Relaxed structures: Fm-3m InTe(100) on R-3c Al2O3(01-12)

5 cells of InTe(100) on 4 of Al2O3(01-12), with [031] along [2-1-10]; the film is strained by +4.4% and −3.1% in the plane and +0.1% along its normal. The learned potential PET-MAD placed the film on the substrate, for up to three pairs of terminations. DFT then relaxed up to 6 Å on each side of the interface, with the rest of the substrate held and the rest of the film rigid, and the same atoms of each slab alone.

The interface (80 Al, 20 In, 120 O and 20 Te atoms), relaxed in r2SCAN+rVV10:
240
Lattice="9.4981 0 0 0 10.229 0 0 0 43.2" pbc="T T F"
O 3.141 1.017 7.593
O 7.89 1.017 7.593
O 3.984 3.575 7.594
O 8.733 3.575 7.594
O 3.141 6.132 7.593
O 7.89 6.132 7.593
O 3.984 8.689 7.594
O 8.733 8.689 7.594
Al 4.614 0.123 8.001
Al 9.363 0.123 8.001
Al 2.51 2.68 8.002
Al 7.259 2.68 8.002
Al 4.614 5.237 8.001
Al 9.363 5.237 8.001
Al 2.51 7.795 8.002
Al 7.259 7.795 8.002
O 0.93 1.597 8.507
O 5.679 1.597 8.507
O 1.445 4.154 8.508
O 6.194 4.154 8.508
O 0.93 6.712 8.507
O 5.679 6.712 8.507
O 1.445 9.268 8.508
O 6.194 9.268 8.508
Al 2.357 0.474 9.282
Al 7.106 0.474 9.282
Al 0.018 3.032 9.283
Al 4.768 3.032 9.283
Al 2.357 5.589 9.282
Al 7.106 5.589 9.282
Al 0.018 8.146 9.283
Al 4.768 8.146 9.283
O 3.11 2.291 9.732
O 7.859 2.291 9.732
O 4.014 4.849 9.733
O 8.763 4.849 9.733
O 3.11 7.406 9.732
O 7.859 7.406 9.732
O 4.014 9.964 9.733
O 8.763 9.964 9.733
O 1.638 0.562 11.008
O 6.387 0.562 11.008
O 0.736 3.118 11.009
O 5.485 3.118 11.009
O 1.638 5.676 11.008
O 6.387 5.676 11.008
O 0.736 8.232 11.009
O 5.485 8.232 11.009
Al 2.376 2.348 11.394
Al 7.125 2.348 11.394
Al 4.748 4.905 11.396
Al 9.497 4.905 11.396
Al 2.376 7.463 11.394
Al 7.125 7.463 11.394
Al 4.748 10.02 11.396
Al 9.497 10.02 11.396
O 3.829 1.233 12.102
O 8.578 1.233 12.102
O 3.295 3.791 12.102
O 8.044 3.791 12.102
O 3.829 6.348 12.102
O 8.578 6.348 12.102
O 3.295 8.905 12.102
O 8.044 8.905 12.102
Al 2.375 0.119 12.81
Al 7.124 0.119 12.81
Al 0 2.676 12.81
Al 4.749 2.676 12.81
Al 2.375 5.233 12.81
Al 7.124 5.233 12.81
Al 0 7.79 12.81
Al 4.749 7.79 12.81
O 1.647 1.909 13.166
O 6.396 1.909 13.166
O 0.727 4.466 13.166
O 5.476 4.466 13.166
O 1.647 7.023 13.166
O 6.396 7.023 13.166
O 0.727 9.58 13.166
O 5.476 9.58 13.166
O 3.102 0.206 14.511
O 7.851 0.206 14.511
O 4.022 2.763 14.511
O 8.771 2.763 14.511
O 3.102 5.32 14.511
O 7.851 5.32 14.511
O 4.022 7.878 14.511
O 8.771 7.878 14.511
Al 2.375 1.996 14.866
Al 7.124 1.996 14.866
Al 0 4.553 14.866
Al 4.749 4.553 14.866
Al 2.375 7.11 14.866
Al 7.124 7.11 14.866
Al 0 9.668 14.866
Al 4.749 9.668 14.866
O 0.92 0.881 15.574
O 5.669 0.881 15.574
O 1.454 3.438 15.574
O 6.203 3.438 15.574
O 0.92 5.995 15.574
O 5.669 5.995 15.574
O 1.454 8.553 15.574
O 6.203 8.553 15.574
Al 0 2.323 16.282
Al 4.749 2.323 16.282
Al 2.375 4.881 16.282
Al 7.124 4.881 16.282
Al 0 7.438 16.282
Al 4.749 7.438 16.282
Al 2.375 9.995 16.282
Al 7.124 9.995 16.282
O 3.102 1.556 16.637
O 7.851 1.556 16.637
O 4.022 4.114 16.637
O 8.771 4.114 16.637
O 3.102 6.671 16.637
O 7.851 6.671 16.637
O 4.022 9.228 16.637
O 8.771 9.228 16.637
O 0.727 2.411 17.983
O 5.476 2.411 17.983
O 1.647 4.968 17.983
O 6.396 4.968 17.983
O 0.727 7.525 17.983
O 5.476 7.525 17.983
O 1.647 10.082 17.983
O 6.396 10.082 17.983
Al 2.375 1.643 18.338
Al 7.124 1.643 18.338
Al 0 4.201 18.338
Al 4.749 4.201 18.338
Al 2.375 6.758 18.338
Al 7.124 6.758 18.338
Al 0 9.315 18.338
Al 4.749 9.315 18.338
O 3.828 0.525 19.042
O 8.576 0.525 19.039
O 3.293 3.084 19.032
O 8.044 3.08 19.034
O 3.831 5.646 19.036
O 8.577 5.641 19.03
O 3.297 8.201 19.041
O 8.043 8.203 19.038
Al 0.003 1.962 19.749
Al 4.742 1.971 19.749
Al 2.372 4.524 19.739
Al 7.118 4.521 19.741
Al -0.001 7.082 19.744
Al 4.75 7.088 19.749
Al 7.129 9.643 19.75
Al 2.378 9.642 19.763
O 1.653 1.201 20.141
O 6.381 1.197 20.128
O 0.726 3.752 20.136
O 5.48 3.752 20.13
O 1.643 6.317 20.125
O 6.388 6.319 20.131
O 0.734 8.877 20.131
O 5.488 8.88 20.136
O 4.046 2.022 21.434
O 8.738 1.995 21.414
O 3.112 4.585 21.391
O 7.837 4.573 21.405
O 8.78 7.141 21.408
O 4.01 7.187 21.434
O 7.843 9.73 21.449
O 3.117 9.687 21.452
Al 7.072 1.285 21.832
Al 9.485 3.862 21.844
Al 2.351 6.42 21.84
Al 7.137 6.385 21.842
Al 0.014 8.943 21.85
Al 4.772 8.98 21.847
Al 2.401 1.281 21.863
Al 4.755 3.815 21.852
O 0.925 0.174 22.59
O 1.445 2.718 22.611
O 6.197 2.708 22.639
O 0.934 5.274 22.598
O 5.665 5.274 22.594
O 1.462 7.847 22.611
O 6.17 7.83 22.602
O 5.708 0.155 22.661
Al 9.405 1.642 23.106
Al 2.48 4.213 23.106
Al 4.643 6.733 23.121
Al 7.215 4.203 23.201
Al 9.405 6.756 23.214
Al 2.44 9.331 23.234
Al 7.235 9.272 23.178
Al 4.657 1.659 23.286
O 3.132 0.772 23.541
O 3.954 3.341 23.545
O 8.728 3.3 23.495
O 3.135 5.884 23.501
O 7.887 5.875 23.5
O 8.751 8.437 23.5
O 7.957 0.718 23.715
O 3.981 8.418 23.696
In 6.164 4.488 26
In 8.077 0.513 26.063
Te 5.274 1.399 26.067
In 0.505 6.475 26.057
Te 6.952 7.85 26.07
In 4.213 8.658 26.061
Te 1.404 9.621 26.065
In 2.454 2.245 26.415
Te 9.237 3.379 26.373
Te 3.384 5.613 26.459
Te 6.303 4.581 29.076
Te 0.431 6.542 29.088
In 7.075 7.575 29.081
In 5.289 1.361 29.217
In 9.071 3.308 29.237
In 1.388 9.405 29.181
Te 8.164 0.428 29.253
In 3.396 5.498 29.284
Te 4.238 8.617 29.305
Te 2.514 2.565 29.371
Te 5.277 1.471 32.293
Te 9.077 3.517 32.293
Te 3.378 5.563 32.293
Te 7.177 7.609 32.293
Te 1.478 9.654 32.293
In 8.13 0.458 32.468
In 2.432 2.504 32.468
In 6.231 4.55 32.468
In 0.532 6.595 32.468
In 4.331 8.641 32.468
In 5.277 1.48 35.32
In 9.076 3.526 35.32
In 3.377 5.571 35.32
In 7.177 7.617 35.32
In 1.478 9.663 35.32
Te 8.125 0.454 35.575
Te 2.426 2.5 35.575
Te 6.226 4.546 35.575
Te 0.527 6.592 35.575
Te 4.326 8.637 35.575

The strained slab of Fm-3m InTe(100) alone (20 In and 20 Te atoms), relaxed in r2SCAN+rVV10:
40
Lattice="9.4981 0 0 0 10.229 0 0 0 23.04" pbc="T T F"
Te 5.27 1.48 6.709
Te 9.069 3.526 6.709
Te 3.37 5.572 6.709
Te 7.17 7.618 6.709
Te 1.471 9.664 6.709
In 8.119 0.458 7.019
In 2.421 2.504 7.019
In 6.22 4.55 7.019
In 0.521 6.596 7.019
In 4.32 8.641 7.019
In 5.268 1.484 9.8
In 9.067 3.53 9.8
In 3.369 5.576 9.8
In 7.168 7.622 9.8
In 1.469 9.668 9.8
Te 8.116 0.459 9.982
Te 2.417 2.504 9.982
Te 6.217 4.55 9.982
Te 0.518 6.596 9.982
Te 4.317 8.642 9.982
Te 5.267 1.487 13.056
Te 9.066 3.532 13.056
Te 3.368 5.578 13.056
Te 7.167 7.624 13.056
Te 1.468 9.67 13.056
In 8.12 0.473 13.23
In 2.421 2.519 13.23
In 6.221 4.565 13.23
In 0.522 6.611 13.23
In 4.321 8.657 13.23
In 5.267 1.495 16.083
In 9.066 3.541 16.083
In 3.367 5.587 16.083
In 7.167 7.633 16.083
In 1.468 9.678 16.083
Te 8.115 0.47 16.338
Te 2.416 2.515 16.338
Te 6.216 4.561 16.338
Te 0.517 6.607 16.338
Te 4.316 8.653 16.338
